Relaxed structures: SiN

In SiN at 8 GPa, every N atom was replaced by P or As. Each began in the structure of SiN, and the atoms and the lattice relaxed at 8 GPa within its symmetry.

SiN (Pnnm), at 8 GPa, relaxed in r2SCAN (our DFT code):
{"group": "Pnnm", "cell": {"a": 4.663, "b": 7.079, "c": 2.854}, "sites": [["N", "4g", 0.2416, 0.7069, 0], ["Si", "4g", 0.0667, 0.1568, 0]]}

SiN (Pnnm), at 8 GPa, relaxed in PBEsol (VASP):
{"group": "Pnnm", "cell": {"a": 4.656, "b": 7.088, "c": 2.854}, "sites": [["N", "4g", 0.2328, 0.7032, 0], ["Si", "4g", 0.0722, 0.1556, 0]]}

SiN (Pnnm), at 8 GPa, relaxed in PBEsol+D3(BJ) (GPAW):
{"group": "Pnnm", "cell": {"a": 4.587, "b": 7.046, "c": 2.851}, "sites": [["N", "4g", 0.2124, 0.6945, 0], ["Si", "4g", 0.0857, 0.1529, 0]]}

SiN (Pnnm), at 8 GPa, relaxed in TM (VASP):
{"group": "Pnnm", "cell": {"a": 4.595, "b": 7.069, "c": 2.848}, "sites": [["N", "4g", 0.2162, 0.6963, 0], ["Si", "4g", 0.0832, 0.1535, 0]]}

SiN (Pnnm), at 8 GPa, relaxed in r2SCAN+SOC (our DFT code):
{"group": "Pnnm", "cell": {"a": 4.664, "b": 7.079, "c": 2.854}, "sites": [["N", "4g", 0.2418, 0.707, 0], ["Si", "4g", 0.0666, 0.1568, 0]]}

SiN (Pnnm), at 8 GPa, relaxed in HSE06 (our DFT code):
{"group": "Pnnm", "cell": {"a": 4.674, "b": 7.089, "c": 2.85}, "sites": [["N", "4g", 0.247, 0.7093, 0], ["Si", "4g", 0.0629, 0.1575, 0]]}

SiN (Pnnm), at 8 GPa, relaxed in HSEsol (our DFT code):
{"group": "Pnnm", "cell": {"a": 4.639, "b": 7.065, "c": 2.84}, "sites": [["N", "4g", 0.2393, 0.7062, 0], ["Si", "4g", 0.0683, 0.1566, 0]]}

SiN (Pnnm), at 8 GPa, relaxed in LDA (CP2K):
{"group": "Pnnm", "cell": {"a": 4.585, "b": 7.016, "c": 2.837}, "sites": [["N", "4g", 0.2241, 0.6991, 0], ["Si", "4g", 0.0785, 0.154, 0]]}

SiP (Pnnm), at 8 GPa, relaxed in r2SCAN (our DFT code):
{"group": "Pnnm", "cell": {"a": 5.553, "b": 6.458, "c": 3.61}, "sites": [["P", "4g", 0.0907, 0.2811, 0.5], ["Si", "4g", 0.1955, 0.0879, 0]]}

SiP (Pnnm), at 8 GPa, relaxed in PBEsol (VASP):
{"group": "Pnnm", "cell": {"a": 5.542, "b": 6.497, "c": 3.54}, "sites": [["P", "4g", 0.0889, 0.2822, 0.5], ["Si", "4g", 0.1963, 0.0854, 0]]}

SiP (Pnnm), at 8 GPa, relaxed in TM (VASP):
{"group": "Pnnm", "cell": {"a": 5.529, "b": 6.465, "c": 3.518}, "sites": [["P", "4g", 0.0881, 0.2822, 0.5], ["Si", "4g", 0.1961, 0.0846, 0]]}

SiP (Pnnm), at 8 GPa, relaxed in r2SCAN+SOC (our DFT code):
{"group": "Pnnm", "cell": {"a": 5.553, "b": 6.458, "c": 3.611}, "sites": [["P", "4g", 0.0907, 0.2811, 0.5], ["Si", "4g", 0.1955, 0.0879, 0]]}

SiP (Pnnm), at 8 GPa, relaxed in HSE06 (our DFT code):
{"group": "Pnnm", "cell": {"a": 5.518, "b": 6.388, "c": 3.648}, "sites": [["P", "4g", 0.0898, 0.2779, 0.5], ["Si", "4g", 0.1957, 0.0872, 0]]}

SiP (Pnnm), at 8 GPa, relaxed in HSEsol (our DFT code):
{"group": "Pnnm", "cell": {"a": 5.483, "b": 6.353, "c": 3.644}, "sites": [["P", "4g", 0.0898, 0.2768, 0.5], ["Si", "4g", 0.1963, 0.0869, 0]]}

SiP (Pnnm), at 8 GPa, relaxed in LDA (CP2K):
{"group": "Pnnm", "cell": {"a": 5.507, "b": 6.45, "c": 3.529}, "sites": [["P", "4g", 0.0893, 0.2821, 0.5], ["Si", "4g", 0.1961, 0.0861, 0]]}

SiAs (Pnnm), at 8 GPa, relaxed in r2SCAN (our DFT code):
{"group": "Pnnm", "cell": {"a": 5.793, "b": 6.776, "c": 3.727}, "sites": [["As", "4g", 0.0862, 0.283, 0.5], ["Si", "4g", 0.1853, 0.0828, 0]]}

SiAs (Pnnm), at 8 GPa, relaxed in PBEsol (VASP):
{"group": "Pnnm", "cell": {"a": 5.792, "b": 6.824, "c": 3.66}, "sites": [["As", "4g", 0.0835, 0.2844, 0.5], ["Si", "4g", 0.1856, 0.0802, 0]]}

SiAs (Pnnm), at 8 GPa, relaxed in PBEsol+D3(BJ) (GPAW):
{"group": "Pnnm", "cell": {"a": 5.753, "b": 6.786, "c": 3.6}, "sites": [["As", "4g", 0.0824, 0.2845, 0.5], ["Si", "4g", 0.1863, 0.0787, 0]]}

SiAs (Pnnm), at 8 GPa, relaxed in TM (VASP):
{"group": "Pnnm", "cell": {"a": 5.773, "b": 6.801, "c": 3.621}, "sites": [["As", "4g", 0.0829, 0.2845, 0.5], ["Si", "4g", 0.186, 0.079, 0]]}

SiAs (Pnnm), at 8 GPa, relaxed in r2SCAN+SOC (our DFT code):
{"group": "Pnnm", "cell": {"a": 5.789, "b": 6.777, "c": 3.729}, "sites": [["As", "4g", 0.0862, 0.283, 0.5], ["Si", "4g", 0.1853, 0.0829, 0]]}

SiAs (Pnnm), at 8 GPa, relaxed in HSE06 (our DFT code):
{"group": "Pnnm", "cell": {"a": 5.757, "b": 6.736, "c": 3.749}, "sites": [["As", "4g", 0.0852, 0.2812, 0.5], ["Si", "4g", 0.1852, 0.0825, 0]]}

SiAs (Pnnm), at 8 GPa, relaxed in HSEsol (our DFT code):
{"group": "Pnnm", "cell": {"a": 5.724, "b": 6.702, "c": 3.727}, "sites": [["As", "4g", 0.0849, 0.2808, 0.5], ["Si", "4g", 0.1859, 0.0822, 0]]}

SiAs (Pnnm), at 8 GPa, relaxed in LDA (CP2K):
{"group": "Pnnm", "cell": {"a": 5.743, "b": 6.769, "c": 3.648}, "sites": [["As", "4g", 0.0838, 0.2845, 0.5], ["Si", "4g", 0.1853, 0.0807, 0]]}
